Relaxed point defects in Hf3Sc4O12 (P-1)

Each is one defect in a periodic cell, named by the atoms that it adds and removes. Nearby atoms may have rearranged, and its site needn't be the most stable one. Unless it was free, the lattice is the bulk crystal's, which may come from another functional.

O in place of one Hf atom (Hf17O73Sc24, charge +1, atomic moments summing to 0.9 μB), loosely relaxed in r2SCAN:
114
Lattice="6.1869 7.2002 -5.9115 -8.2285 4.8422 5.935 3.1218 3.6637 11.8562" pbc="T T T"
O 5.284 7.206 -3.853
O 3.313 5.571 -3.367
O 4.028 9.078 -2.442
Hf 6.06 8.308 -2.281
Sc 1.861 5.483 -1.815
O 1.085 9.679 -1.118
O 1.988 3.536 -1.029
Sc 2.859 8.514 -0.794
O 3.214 6.448 -0.525
O -0.626 7.949 -0.358
O 0.191 1.815 -0.337
O 5.442 8.041 -0.325
Hf -1.005 5.996 0.037
Hf 5.153 6.035 0.015
O 3.712 10.055 0.421
O -2.048 9.988 0.456
O 0.915 5.513 0.565
Sc 0.069 9.538 0.778
Sc 1.23 3.486 0.941
Sc 6.405 9.491 0.872
O 1.89 8.341 1.108
O 4.382 6.121 1.936
Sc 2.212 6.463 1.873
O -1.76 6.194 1.952
Hf -1.997 3.611 2.333
Hf 3.091 9.624 2.323
Hf -2.925 9.85 2.263
O 0.029 2.874 2.493
O 2.308 4.412 2.549
O 5.194 8.97 2.51
O 1.263 10.525 2.463
O -0.92 9.013 2.568
O 0.718 6.412 3.417
O 3.036 7.865 3.438
O -0.253 12.476 3.425
O -3.12 7.991 3.466
Hf 5.112 7.16 3.635
Hf -1.134 7.26 3.632
Sc -5.383 4.346 3.879
O 3.807 10.649 3.992
Sc 0.832 4.371 4.1
O -1.348 4.585 4.061
Sc 5.936 10.322 4.055
Sc -0.148 10.409 4.133
O -2.25 10.761 4.073
O 6.364 8.517 4.833
O 1.118 2.489 4.873
O 0.116 8.505 4.89
Sc 1.883 7.334 5.105
Sc -4.335 7.432 5.058
O 2.205 5.284 5.306
O -4.125 5.237 5.435
O 1.21 11.345 5.407
O -1.808 6.804 5.551
O 4.502 6.853 5.555
Hf 4.124 4.854 5.898
Hf 3.141 10.855 5.925
O -5.449 4.808 5.994
Hf -1.982 4.805 5.994
O -3.422 8.889 6.272
O 2.81 8.855 6.297
O 5.16 10.44 6.343
O -0.129 4.382 6.531
O -1.132 10.387 6.495
Sc -0.825 8.337 6.782
Sc 5.393 8.347 6.776
O 0.944 7.169 7.043
O -0.093 13.182 7.047
O -5.178 7.235 7.06
O 3.302 5.214 7.715
Sc 1.218 5.313 7.85
O 2.389 10.958 7.848
Sc 0.224 11.279 7.773
O -2.793 5.105 7.867
Sc 6.364 11.283 7.867
Sc -4.891 5.42 7.977
Hf 2.202 8.489 8.239
Hf -3.997 8.593 8.225
O -2.001 7.838 8.426
O 4.21 7.767 8.408
O 1.328 3.254 8.491
O 0.317 9.259 8.486
O -1.244 11.287 9.314
O 2.049 6.721 9.422
O -4.143 6.806 9.445
O 4.908 11.208 9.364
O 1.06 12.732 9.389
O -0.249 5.214 9.458
Hf 4.08 5.867 9.471
Hf -2.102 6.088 9.563
Hf 3.056 11.974 9.557
O -3.303 9.602 9.934
Sc -1.16 9.315 10.049
O 2.848 9.496 9.959
O -0.899 7.4 10.767
Sc 0.826 6.321 11.03
Sc -5.331 6.215 11.076
Sc -0.029 12.302 11.109
O 1.443 4.226 11.35
O 0.174 10.188 11.39
O -2.701 5.661 11.47
O 2.758 4.193 11.736
O -4.42 7.7 12.29
O 1.797 7.661 12.264
O -2.169 9.254 12.39
Sc -1.862 7.185 12.67
O -0.066 5.975 12.926
O -1.015 12.132 12.942
Sc -0.761 10.205 13.633
Hf -5.038 7.277 14.212
O -2.985 6.532 14.292
O -0.714 8.114 14.313
O -2.206 10.162 15.205
O -4.221 8.545 15.563

O in place of one Hf atom (Hf17O73Sc24, charge +5, atomic moments summing to 2.6 μB), loosely relaxed in r2SCAN:
114
Lattice="6.1869 7.2002 -5.9115 -8.2285 4.8422 5.935 3.1218 3.6637 11.8562" pbc="T T T"
O 5.603 7.498 -4.372
O 3.428 5.66 -3.421
O 4.136 8.987 -2.494
Hf 6.18 8.421 -2.197
Sc 1.871 5.54 -1.786
O 1.082 9.66 -1.109
O 1.977 3.558 -0.982
Sc 2.896 8.536 -0.815
O 3.219 6.481 -0.548
O -0.787 8.048 -0.3
O 5.493 8.04 -0.318
Hf -1.04 6.003 0.035
Hf 5.152 6.036 -0.043
O 0.175 0.53 0.444
O -2.04 9.965 0.41
O 3.731 10.046 0.393
O 0.913 5.576 0.553
Sc 0.233 9.519 0.824
Sc 6.401 9.48 0.862
Sc 1.242 3.574 0.983
O 1.916 8.344 1.091
O 4.415 6.101 1.887
Sc 2.246 6.467 1.869
O -1.78 6.117 1.957
Hf -1.961 3.684 2.314
Hf -2.965 9.594 2.343
Hf 3.127 9.63 2.315
O 0.057 2.954 2.525
O -3.843 4.442 2.529
O -0.939 8.943 2.548
O 5.188 8.92 2.451
O 1.265 10.5 2.458
O 2.342 4.443 2.569
O 0.779 6.396 3.445
O 3.059 7.854 3.429
O -0.22 12.473 3.416
O -3.128 7.927 3.468
Hf 5.08 7.117 3.624
Hf -1.084 7.156 3.658
Sc -5.378 4.349 3.891
Sc 5.938 10.29 3.898
O -2.35 10.914 3.874
O 3.839 10.624 3.997
Sc 0.871 4.414 4.144
O -1.31 4.647 4.062
Sc -0.201 10.379 4.102
O 6.27 8.468 4.812
O 1.147 2.486 4.859
O 0.16 8.478 4.864
Sc 1.963 7.344 5.139
Sc -4.353 7.395 5.112
O 1.192 11.318 5.354
O -4.137 5.208 5.471
O 2.203 5.277 5.469
O -1.796 6.804 5.565
O 4.46 6.812 5.582
O 6.518 10.971 5.834
Hf 3.039 10.891 5.873
O -5.478 4.798 5.994
Hf -1.969 4.795 5.999
O -3.435 8.894 6.222
O -1.115 10.375 6.345
O 2.95 8.884 6.355
O 5.202 10.497 6.365
O -0.119 4.367 6.523
Sc -0.786 8.323 6.744
Sc 5.389 8.286 6.754
O -0.065 13.177 7.014
O -5.191 7.241 7.069
O 1.031 7.196 7.066
Sc 0.201 11.265 7.724
Sc 1.247 5.296 7.805
O 2.377 11.019 7.818
O 3.419 4.996 7.851
O -2.776 5.054 7.874
Sc 6.361 11.379 7.943
Sc -4.863 5.411 7.962
Hf -3.973 8.596 8.195
Hf 2.218 8.524 8.26
O 1.323 3.228 8.446
O -1.972 7.843 8.406
O 0.327 9.276 8.434
O 4.248 7.764 8.45
O -1.241 11.268 9.297
O -0.203 5.215 9.392
O -4.108 6.798 9.415
O 4.893 11.235 9.353
O 1.024 12.727 9.38
Hf -2.077 6.082 9.535
O 2.085 6.713 9.479
Hf 4.068 5.988 9.557
Hf 3.011 11.989 9.575
O -3.299 9.598 9.931
Sc -1.142 9.257 9.993
O 2.861 9.597 9.962
O -0.877 7.359 10.771
Sc -5.277 6.206 11.034
Sc -0.156 12.188 10.985
Sc 0.771 6.206 11.073
O 0.152 10.141 11.347
O -2.699 5.651 11.453
O 3.012 5.406 11.699
Hf -4.058 9.646 11.819
O -4.4 7.662 12.244
O 1.805 7.664 12.233
O -2.159 9.207 12.414
Sc -1.872 7.162 12.682
O -1.032 12.068 12.924
O -0.067 6.048 12.994
Sc -0.801 10.129 13.666
Hf -5.07 7.222 14.136
O -3.028 6.59 14.337
O -2.242 10.142 15.256
O -4.373 8.626 15.601

O in place of one Hf atom (Hf17O73Sc24, charge -1, atomic moments summing to 0.9 μB), loosely relaxed in r2SCAN:
114
Lattice="6.1869 7.2002 -5.9115 -8.2285 4.8422 5.935 3.1218 3.6637 11.8562" pbc="T T T"
Hf 6.151 7.193 -5.853
O 5.28 7.047 -4.052
O 3.295 5.531 -3.298
O 3.928 9.161 -2.496
Sc 1.841 5.547 -1.755
O 2.138 3.631 -1.089
O 1.155 9.737 -1.062
Sc 3.063 8.541 -0.785
O 3.201 6.448 -0.445
O -0.635 7.982 -0.409
O 0.304 1.995 -0.301
O 5.326 8.042 -0.135
Hf 5.187 6.078 -0.023
O 3.723 10.11 0.445
O 0.903 5.55 0.489
O -0.112 11.624 0.573
Sc 0.142 9.534 0.823
Sc 1.224 3.509 0.864
Sc 6.334 9.413 0.875
O 1.942 8.401 1.142
Sc 2.281 6.477 1.767
O -1.768 6.277 1.864
O 4.422 6.118 1.962
Hf -1.99 3.594 2.325
Hf -2.988 9.784 2.298
Hf 3.128 9.699 2.358
O 0.016 3.313 2.451
O -3.843 4.475 2.51
O 2.364 4.473 2.529
O -0.947 8.975 2.506
O 5.193 8.993 2.53
O 1.294 10.574 2.591
O 0.768 6.433 3.391
O -3.13 7.876 3.455
O 3.056 7.911 3.458
Hf -1.134 7.189 3.613
Hf 5.088 7.199 3.625
O -0.263 12.557 3.561
O 0.808 1.44 3.743
Sc 0.771 4.46 4.002
O -1.391 4.832 3.974
O 3.866 10.713 4.048
Sc -5.307 4.407 4.089
Sc 6.014 10.399 4.11
O -2.294 10.497 4.094
Sc -0.219 10.326 4.185
O 1.333 2.378 4.651
O 0.143 8.491 4.857
O 6.306 8.504 4.851
Sc 1.911 7.32 5.095
Sc -4.289 7.418 5.088
O 2.217 5.258 5.372
O 1.222 11.256 5.42
O -3.989 5.336 5.471
O -1.683 6.849 5.599
O 4.457 6.847 5.561
Hf -2.007 4.85 5.909
Hf 4.16 4.861 5.931
Hf 3.174 10.813 5.989
O -0.058 4.251 6.296
O 2.773 8.847 6.338
O -3.388 8.871 6.322
O -1.091 10.417 6.455
O 5.095 10.385 6.504
Sc 5.382 8.328 6.822
Sc -0.825 8.355 6.777
O 0.935 7.128 7.012
O -5.232 7.221 7.043
O -0.026 13.228 6.973
Sc -4.812 5.317 7.561
Sc 1.225 5.228 7.721
O 3.359 4.925 7.846
O -2.729 5.045 7.833
Sc 0.254 11.322 7.768
O 2.405 11.115 7.863
Sc 6.419 11.309 7.937
Hf -4.008 8.566 8.233
Hf 2.168 8.391 8.263
O 1.295 3.22 8.442
O 4.173 7.676 8.393
O -1.975 7.818 8.425
O 0.329 9.271 8.445
O -0.274 5.233 9.267
O -1.267 11.285 9.296
O 2.024 6.637 9.361
O -4.139 6.72 9.353
O 4.895 11.228 9.419
O 1.021 12.807 9.373
Hf -2.105 6.05 9.536
Hf 4.054 5.942 9.594
Hf 3.096 12.112 9.569
O 2.824 9.416 9.919
Sc -1.17 9.248 10.023
O -3.31 9.516 9.971
O -0.926 7.33 10.759
Sc 0.852 6.15 11.024
Sc -0.128 12.225 11.017
Sc -4.964 6.091 11.144
O 1.227 4.117 11.2
O 0.166 10.179 11.279
O -2.806 5.67 11.48
Hf 2.078 9.655 11.834
O 1.636 7.696 12.173
O 0.894 13.646 12.184
O -4.351 7.698 12.26
O -2.129 9.265 12.388
Sc -1.821 7.203 12.705
O -0.116 5.95 12.912
O -1.05 12.081 12.943
Sc -0.776 10.178 13.706
Hf -5.03 7.389 14.193
O -2.99 6.679 14.357
O -2.286 10.093 15.259
O -4.338 8.408 15.883

O in place of one Hf atom (Hf17O73Sc24, charge -3, atomic moments summing to 0.9 μB), loosely relaxed in r2SCAN:
114
Lattice="6.1869 7.2002 -5.9115 -8.2285 4.8422 5.935 3.1218 3.6637 11.8562" pbc="T T T"
Hf 6.169 7.2 -5.818
O 5.191 6.981 -4.083
O 3.272 5.494 -3.305
O 3.916 9.143 -2.514
Sc 1.843 5.523 -1.754
O 2.149 3.616 -1.074
O 1.179 9.702 -1.069
Sc 3.129 8.51 -0.783
O 3.235 6.401 -0.5
O -0.609 7.964 -0.385
O 0.31 1.998 -0.282
O 5.275 8.058 -0.111
Hf 5.204 6.1 -0.03
O 3.711 10.13 0.433
O 0.921 5.528 0.503
O -0.072 11.567 0.504
Sc 0.202 9.497 0.828
Sc 6.415 9.475 0.753
Sc 1.26 3.475 0.918
O 1.998 8.34 1.117
Sc 2.266 6.444 1.833
O -1.766 6.242 1.888
O 4.424 6.111 1.963
Hf -1.991 3.601 2.344
Hf 3.174 9.658 2.34
Hf -2.998 9.752 2.299
O -0.001 3.399 2.433
O -3.855 4.472 2.526
O -0.946 8.949 2.487
O 5.221 8.986 2.528
O 1.327 10.471 2.535
O 2.386 4.451 2.563
O 0.832 1.065 2.66
O -0.183 12.467 3.326
O 0.774 6.43 3.413
O -3.133 7.869 3.452
O 3.065 7.888 3.468
Hf -1.114 7.177 3.621
Hf 5.1 7.212 3.625
O -1.401 4.798 4.025
O 3.856 10.699 4.03
Sc 0.804 4.335 4.089
Sc -5.327 4.396 4.147
Sc -0.197 10.366 4.139
Sc 6.024 10.404 4.082
O -2.278 10.494 4.084
O 0.125 8.518 4.858
O 6.32 8.521 4.862
O 1.361 2.63 4.976
Sc 1.879 7.346 5.107
Sc -4.262 7.414 5.111
O 1.207 11.357 5.323
O 2.214 5.339 5.445
O -4.002 5.352 5.466
O -1.707 6.877 5.592
O 4.489 6.853 5.57
Hf -2.035 4.881 5.944
Hf 4.145 4.861 5.943
Hf 3.121 10.868 5.952
O -3.327 8.882 6.332
O 2.743 8.87 6.333
O -0.131 4.373 6.435
O 5.059 10.385 6.495
O -1.075 10.454 6.475
Sc 5.368 8.34 6.817
Sc -0.857 8.392 6.774
O -5.164 7.229 7.049
O 0.907 7.169 7.035
O -0.018 13.21 7.07
Sc -4.865 5.299 7.635
Sc 1.222 5.259 7.74
Sc 0.251 11.335 7.812
O 3.382 4.931 7.864
O -2.786 5.081 7.864
O 2.385 11.105 7.86
Sc 6.372 11.3 7.92
Hf -3.977 8.572 8.247
Hf 2.155 8.417 8.257
O 1.315 3.251 8.439
O 4.158 7.682 8.399
O -1.963 7.833 8.442
O 0.32 9.285 8.474
O -0.287 5.247 9.309
O -1.259 11.291 9.323
O 2.02 6.648 9.369
O -4.127 6.781 9.412
O 4.886 11.197 9.406
O 1.041 12.797 9.415
Hf 4.052 5.942 9.608
Hf -2.135 6.058 9.576
Hf 3.101 12.094 9.585
O 2.818 9.419 9.932
O -3.304 9.539 9.985
Sc -1.168 9.257 10.055
O -0.927 7.356 10.771
Sc 0.831 6.146 11.028
Sc -0.127 12.229 11.039
Sc -5.292 6.265 11.069
O 1.246 4.112 11.196
O 0.181 10.187 11.299
O -2.697 5.654 11.515
Hf 2.089 9.635 11.855
O 1.594 7.701 12.163
O 0.892 13.638 12.194
O -4.31 7.685 12.278
O -2.127 9.279 12.391
Sc -1.843 7.199 12.713
O -0.124 5.947 12.913
O -1.058 12.065 12.948
Sc -0.787 10.16 13.728
Hf -5.024 7.376 14.194
O -2.991 6.669 14.387
O -2.296 10.086 15.268
O -4.358 8.408 15.902

O in place of one Hf atom (Hf17O73Sc24, charge -5, atomic moments summing to 0.9 μB), loosely relaxed in r2SCAN:
114
Lattice="6.1869 7.2002 -5.9115 -8.2285 4.8422 5.935 3.1218 3.6637 11.8562" pbc="T T T"
O 5.149 6.952 -4.034
O 3.259 5.436 -3.261
O 3.909 9.126 -2.504
Sc 1.822 5.467 -1.699
O 1.257 9.646 -1.111
O 2.16 3.543 -1.019
Sc 3.134 8.501 -0.772
O 3.235 6.382 -0.485
O -0.606 7.948 -0.404
O 5.253 8.079 -0.096
Hf 5.214 6.115 -0.041
Hf 0.049 0.079 0.217
O 0.02 11.408 0.331
O 0.922 5.494 0.486
O 3.695 10.135 0.464
Sc 0.23 9.437 0.814
Sc 6.378 9.506 0.787
Sc 1.317 3.254 0.997
O 2.01 8.299 1.121
Sc 2.256 6.386 1.797
O -1.766 6.246 1.901
O 4.419 6.101 1.953
Hf -2.994 9.756 2.294
O -0.033 3.497 2.422
Hf -2.013 3.603 2.37
Hf 3.163 9.636 2.361
O -3.864 4.47 2.506
O -0.954 8.939 2.47
O 1.307 10.424 2.522
O 2.399 4.415 2.567
O 5.216 8.973 2.551
O 0.765 6.433 3.391
O -3.127 7.866 3.44
O 3.072 7.864 3.485
O -0.063 12.408 3.535
Hf -1.118 7.187 3.625
Hf 5.109 7.18 3.655
O 3.833 10.661 4.048
Sc 0.767 4.352 4.075
O -1.422 4.79 4.071
Sc -0.192 10.434 4.131
Sc 6.028 10.401 4.138
O -2.28 10.477 4.088
Sc -5.341 4.38 4.168
O 0.118 8.523 4.847
O 6.322 8.502 4.876
O 1.289 2.667 4.999
Sc 1.858 7.349 5.098
Sc -4.206 7.41 5.114
O 2.216 5.344 5.402
O -3.983 5.362 5.358
O 1.204 11.319 5.479
O 4.501 6.844 5.611
O -1.725 6.888 5.594
Hf 4.131 4.841 5.926
Hf -2.102 4.905 6.004
Hf 3.133 10.86 5.971
O -3.232 8.916 6.316
O 2.742 8.855 6.331
O -0.178 4.403 6.502
O 5.068 10.352 6.511
O -1.077 10.496 6.477
Sc -0.882 8.425 6.745
Sc 5.383 8.317 6.842
O 0.881 7.174 7.013
O -4.936 7.257 7.057
O -0.045 13.247 7.081
O -7.099 6.079 7.532
Sc -5.154 5.309 7.716
O 3.349 4.936 7.841
Sc 1.177 5.279 7.778
Sc 0.289 11.359 7.769
O -2.864 5.136 7.9
O 2.426 11.075 7.899
Sc 6.37 11.273 7.931
Hf 2.14 8.413 8.248
Hf -3.918 8.628 8.242
O 4.153 7.671 8.411
O -1.933 7.86 8.443
O 1.304 3.267 8.478
O 0.325 9.308 8.453
O 1.966 6.652 9.312
O -1.231 11.317 9.305
O -0.306 5.237 9.359
O 4.877 11.13 9.414
O 1.061 12.814 9.408
Hf 4.03 5.927 9.58
Hf -2.166 6.094 9.583
O -4.082 6.955 9.551
Hf 3.127 12.102 9.584
O 2.798 9.341 9.957
O -3.256 9.646 9.981
Sc -1.134 9.277 10.058
O -0.929 7.376 10.777
Sc -5.378 6.269 11.023
Sc -0.097 12.255 11.042
Sc 0.889 6.112 11.055
O 1.242 4.08 11.266
O 0.197 10.209 11.296
O 3.217 5.771 11.436
O -2.663 5.63 11.528
Hf 2.103 9.601 11.875
O 1.478 7.731 12.193
O 0.896 13.67 12.205
O -4.316 7.685 12.3
O -2.135 9.283 12.39
Sc -1.836 7.201 12.703
O -0.139 5.922 12.93
O -1.041 12.058 12.943
Sc -0.794 10.152 13.731
Hf -5.027 7.408 14.21
O -2.994 6.684 14.399
O -2.306 10.086 15.229
O -4.364 8.475 15.922

Sc in place of one O atom (Hf18O71Sc25, charge +1, atomic moments summing to 1.7 μB), loosely relaxed in r2SCAN:
114
Lattice="6.1869 7.2002 -5.9115 -8.2285 4.8422 5.935 3.1218 3.6637 11.8562" pbc="T T T"
O 5.343 7.247 -4.039
O 3.328 5.598 -3.373
O 4.031 9.041 -2.455
Hf 5.919 8.155 -2.247
Sc 1.873 5.576 -1.823
O 2.123 3.671 -1.089
O 1.149 9.688 -1.049
Sc 2.871 8.526 -0.786
O 3.249 6.479 -0.55
O 0.285 1.984 -0.406
O -0.692 8.026 -0.355
O 5.511 8.018 -0.28
Hf -1.035 6.049 0.03
Hf 5.165 6.023 0.017
O 3.755 10.049 0.403
O 0.913 5.606 0.546
O -0.122 11.571 0.514
Sc 1.032 3.557 0.729
Sc 0.193 9.513 0.851
Sc 6.437 9.484 0.865
O 1.956 8.331 1.132
O 4.403 6.076 1.937
O -1.777 6.242 1.938
Sc 2.214 6.442 1.914
Hf -1.986 3.599 2.328
Hf 3.201 9.617 2.332
Hf -3.02 9.721 2.294
O 0.045 2.807 2.463
O -3.835 4.431 2.537
O 5.228 8.918 2.477
O -0.988 9.033 2.507
O 1.35 10.465 2.511
O 2.359 4.466 2.656
Sc 2.03 2.457 3.156
O 0.738 6.471 3.437
O -0.282 12.453 3.376
O 3.078 7.855 3.469
O -3.146 7.956 3.486
Hf -1.123 7.267 3.635
Hf 5.109 7.163 3.664
O -1.38 4.638 4.007
O 3.878 10.63 4.019
O -2.327 10.777 4.025
Sc -5.329 4.378 4.117
Sc 6.016 10.399 4.082
Sc -0.135 10.456 4.065
Sc 0.73 4.53 4.348
O 6.3 8.506 4.843
O 0.109 8.564 4.844
Sc -4.343 7.399 5.114
Sc 1.864 7.405 5.121
O 1.213 11.215 5.415
O -4.013 5.325 5.49
O 2.201 5.379 5.523
O -1.66 6.818 5.567
O 4.523 6.825 5.602
Hf -2.054 4.834 5.933
Hf 3.151 10.812 5.934
Hf 9.278 10.847 5.921
O 2.816 8.835 6.329
O -3.336 8.856 6.252
O -0.082 4.335 6.383
O -1.142 10.434 6.509
O 5.075 10.389 6.458
Sc 5.363 8.33 6.782
Sc -0.817 8.375 6.754
O 0.921 7.216 7.039
O -0.005 13.238 7.011
O -5.272 7.257 7.08
Sc -4.858 5.233 7.591
Sc 1.256 5.306 7.734
Sc 0.229 11.314 7.785
Sc 6.342 11.299 7.78
O 3.388 4.958 7.864
O -2.747 5.05 7.858
O 2.384 11.034 7.853
Hf -3.906 8.682 8.203
Hf 2.169 8.498 8.263
O 1.321 3.258 8.439
O 4.191 7.772 8.42
O -1.965 7.867 8.428
O 0.319 9.302 8.48
O -0.262 5.26 9.309
O -1.244 11.282 9.333
O 4.892 11.261 9.343
O 2.03 6.72 9.36
O -4.128 6.845 9.401
O 1.018 12.77 9.388
Hf 4.065 6.004 9.533
Hf -2.095 6.089 9.528
Hf 3.039 12.042 9.562
Sc -1.141 9.257 10.049
O 2.84 9.515 9.962
O -3.284 9.606 9.968
O -0.897 7.352 10.787
Sc 0.877 6.166 11.017
Sc -0.146 12.21 11.034
Sc -4.987 6.079 11.224
O 1.18 4.119 11.268
O 0.172 10.155 11.343
O -2.757 5.64 11.447
Hf -4.07 9.692 11.882
O 0.743 13.697 12.213
O -4.234 7.676 12.328
O 1.837 7.679 12.27
O -2.13 9.267 12.416
Sc -1.88 7.205 12.706
O -0.072 6.003 12.938
O -1.075 12.047 12.969
Sc -0.795 10.152 13.729
Hf -5.019 7.352 14.204
O -2.98 6.613 14.389
O -2.282 10.084 15.29
O -4.339 8.355 15.875

Sc in place of one O atom (Hf18O71Sc25, charge +3), loosely relaxed in r2SCAN:
114
Lattice="6.1869 7.2002 -5.9115 -8.2285 4.8422 5.935 3.1218 3.6637 11.8562" pbc="T T T"
O 5.316 7.214 -4.029
O 3.312 5.602 -3.378
O 4.043 9.033 -2.451
Hf 5.87 8.096 -2.268
Sc 1.878 5.588 -1.83
O 2.11 3.675 -1.055
O 1.137 9.687 -1.04
Sc 2.846 8.537 -0.773
O 3.259 6.502 -0.568
O 0.254 1.98 -0.42
O -0.705 8.024 -0.351
O 5.536 8.026 -0.283
Hf 5.159 6.029 0.033
Hf -1.035 6.067 0.045
O 3.735 10.051 0.432
O -0.128 11.569 0.484
O 0.915 5.61 0.571
Sc 0.942 3.581 0.652
Sc 0.156 9.508 0.843
Sc 6.423 9.469 0.921
O 1.925 8.319 1.155
O 4.374 6.066 1.947
O -1.77 6.219 1.968
Sc 2.192 6.448 1.95
Hf -2.007 3.605 2.345
Hf -3.036 9.721 2.287
Hf 3.179 9.594 2.352
O 0.12 2.715 2.48
O -3.83 4.429 2.548
O 5.211 8.911 2.492
O -0.99 9.052 2.527
O 1.336 10.505 2.501
O 2.352 4.4 2.708
Sc 2.048 2.396 3.02
O -0.321 12.519 3.414
O 0.739 6.42 3.482
O 3.065 7.841 3.479
O -3.141 7.961 3.49
Hf -1.114 7.29 3.633
Hf 5.104 7.153 3.694
O -1.324 4.566 4.029
O 3.847 10.656 4.009
O -2.333 10.795 4.03
Sc -5.349 4.368 4.109
Sc -0.131 10.447 4.084
Sc 5.987 10.394 4.118
Sc 0.765 4.526 4.402
O 0.133 8.571 4.847
O 6.29 8.495 4.853
Sc -4.338 7.407 5.091
Sc 1.89 7.405 5.158
O 1.203 11.255 5.406
O -3.999 5.315 5.477
O 2.198 5.373 5.548
O -1.648 6.81 5.551
O 4.491 6.829 5.621
Hf -2.029 4.824 5.932
Hf 3.132 10.805 5.937
Hf 9.259 10.841 5.911
O 2.809 8.843 6.35
O -3.367 8.867 6.256
O -0.065 4.314 6.381
O 5.062 10.389 6.428
O -1.146 10.421 6.509
Sc 5.35 8.325 6.79
Sc -0.804 8.364 6.763
O 0.918 7.208 7.05
O -0.013 13.239 7.005
O -5.27 7.214 7.093
Sc -4.798 5.17 7.454
O -2.74 5.109 7.839
Sc 1.256 5.306 7.764
Sc 0.211 11.306 7.806
Sc 6.311 11.297 7.752
O 3.378 4.952 7.875
O 2.366 11.036 7.854
Hf -3.858 8.74 8.22
Hf 2.165 8.499 8.285
O 4.191 7.769 8.437
O -1.991 7.862 8.433
O 1.299 3.248 8.465
O 0.306 9.291 8.496
O -0.274 5.256 9.327
O -1.247 11.279 9.346
O 4.885 11.269 9.332
O 2.02 6.718 9.37
O 1.006 12.77 9.392
Hf 4.061 5.999 9.524
Hf -2.097 6.082 9.542
O -4.186 6.907 9.454
Hf 3.028 12.04 9.562
O 2.838 9.511 9.982
O -3.273 9.638 9.982
Sc -1.136 9.258 10.077
O -0.909 7.343 10.794
Sc 0.873 6.159 11.024
Sc -0.15 12.21 11.043
O 1.162 4.115 11.291
Sc -4.974 6.104 11.258
O 0.168 10.149 11.379
O -2.805 5.652 11.454
Hf -4.067 9.692 11.9
O 0.76 13.691 12.218
O 1.882 7.667 12.309
O -4.235 7.677 12.353
O -2.131 9.266 12.426
Sc -1.891 7.206 12.715
O -0.076 6.014 12.945
O -1.079 12.051 12.977
Sc -0.79 10.155 13.725
Hf -5.034 7.354 14.223
O -2.987 6.617 14.402
O -2.279 10.089 15.3
O -4.352 8.361 15.879

Sc in place of one O atom (Hf18O71Sc25, charge +5), loosely relaxed in r2SCAN:
114
Lattice="6.1869 7.2002 -5.9115 -8.2285 4.8422 5.935 3.1218 3.6637 11.8562" pbc="T T T"
O 5.431 7.322 -4.005
O 3.38 5.62 -3.355
O 1.859 7.589 -2.466
O 4.144 9.078 -2.45
Hf 6.013 8.234 -2.265
Sc 1.936 5.589 -1.762
O 1.182 9.674 -1.056
O 2.166 3.626 -1.022
Sc 2.93 8.57 -0.775
O 0.268 1.993 -0.413
O 3.297 6.511 -0.417
O -0.707 8.046 -0.342
O 5.514 8.077 -0.297
Hf -0.999 6.092 0.042
O -1.195 4.03 0.439
O 0.941 5.694 0.433
O 3.741 10.121 0.454
O -0.14 11.509 0.469
Sc 0.939 3.668 0.658
Sc 0.206 9.477 0.825
Sc 6.454 9.543 0.885
O 1.967 8.373 1.124
Sc 2.258 6.482 1.822
O -1.748 6.167 1.967
O 4.544 5.987 2.06
O 2.356 4.463 2.226
Hf -2.006 3.657 2.323
Hf 3.2 9.647 2.348
Hf -3.006 9.713 2.294
O 0.191 2.875 2.508
O -0.962 9.044 2.519
O 5.257 9.022 2.475
O 1.356 10.483 2.533
Sc 2.174 2.656 3.1
O 0.758 6.386 3.45
O -3.115 7.937 3.423
O 3.11 7.875 3.405
O -0.06 12.669 3.358
Hf -1.091 7.29 3.61
Hf 5.178 7.31 3.617
O 3.942 10.764 3.985
O -2.206 10.892 4.022
Sc -5.325 4.341 4.056
O -1.432 4.615 4.07
Sc -0.067 10.432 4.077
Sc 6.072 10.43 4.076
Sc 0.584 4.558 4.469
O 6.313 8.53 4.848
O 0.191 8.562 4.835
O 1.207 2.572 4.89
Sc -4.273 7.38 5.022
Sc 1.958 7.372 5.088
O 4.534 6.595 5.37
O 1.209 11.28 5.44
O -4.045 5.314 5.451
O 2.147 5.323 5.506
O -1.667 6.866 5.551
Hf 3.173 10.82 5.917
Hf -2.975 10.923 5.929
Hf 9.284 10.852 5.923
Hf -2.108 4.899 5.983
O -3.362 8.928 6.085
O 2.971 8.809 6.271
O -0.131 4.429 6.438
O -1.111 10.367 6.545
O 5.078 10.424 6.482
Sc -0.726 8.337 6.761
Sc 5.335 8.335 6.776
O 1.019 7.247 7.004
O -0.056 13.151 7.068
O -4.945 7.153 7.309
Sc -4.897 5.128 7.479
Sc 1.354 5.342 7.714
O 3.469 5.063 7.759
O 2.412 10.972 7.829
Sc 0.238 11.238 7.84
Sc 6.389 11.308 7.784
O -2.833 5.229 7.897
Hf -3.811 8.771 8.012
Hf 2.267 8.519 8.248
O 1.368 3.275 8.421
O 4.262 7.8 8.453
O -2.032 7.895 8.517
O 0.373 9.242 8.529
O -0.152 5.253 9.286
O 2.092 6.733 9.34
O -1.31 11.134 9.422
O 1.01 12.642 9.416
Hf -1.921 6.002 9.544
Hf 4.113 5.989 9.505
Hf 3.098 11.964 9.576
O -4.327 8.128 10.003
O 2.869 9.568 9.958
Sc -0.96 9.167 10.144
O -0.77 7.257 10.797
Sc 1.031 6.147 11.048
Sc -0.164 12.192 11.085
O 1.193 4.098 11.302
O -2.876 5.717 11.336
Sc -5.081 6.124 11.32
O 0.178 10.152 11.463
Hf -4.167 9.505 11.816
O -2.159 9.16 12.094
O 0.693 13.71 12.222
O -4.289 7.578 12.518
Sc -1.878 7.145 12.679
O -0.012 6.012 12.957
O -1.12 12.048 12.969
Sc -0.789 10.134 13.617
Hf -5.033 7.222 14.328
O -0.743 8.106 14.294
O -2.958 6.529 14.413
O -2.241 10.083 15.219
O -4.328 8.395 15.847
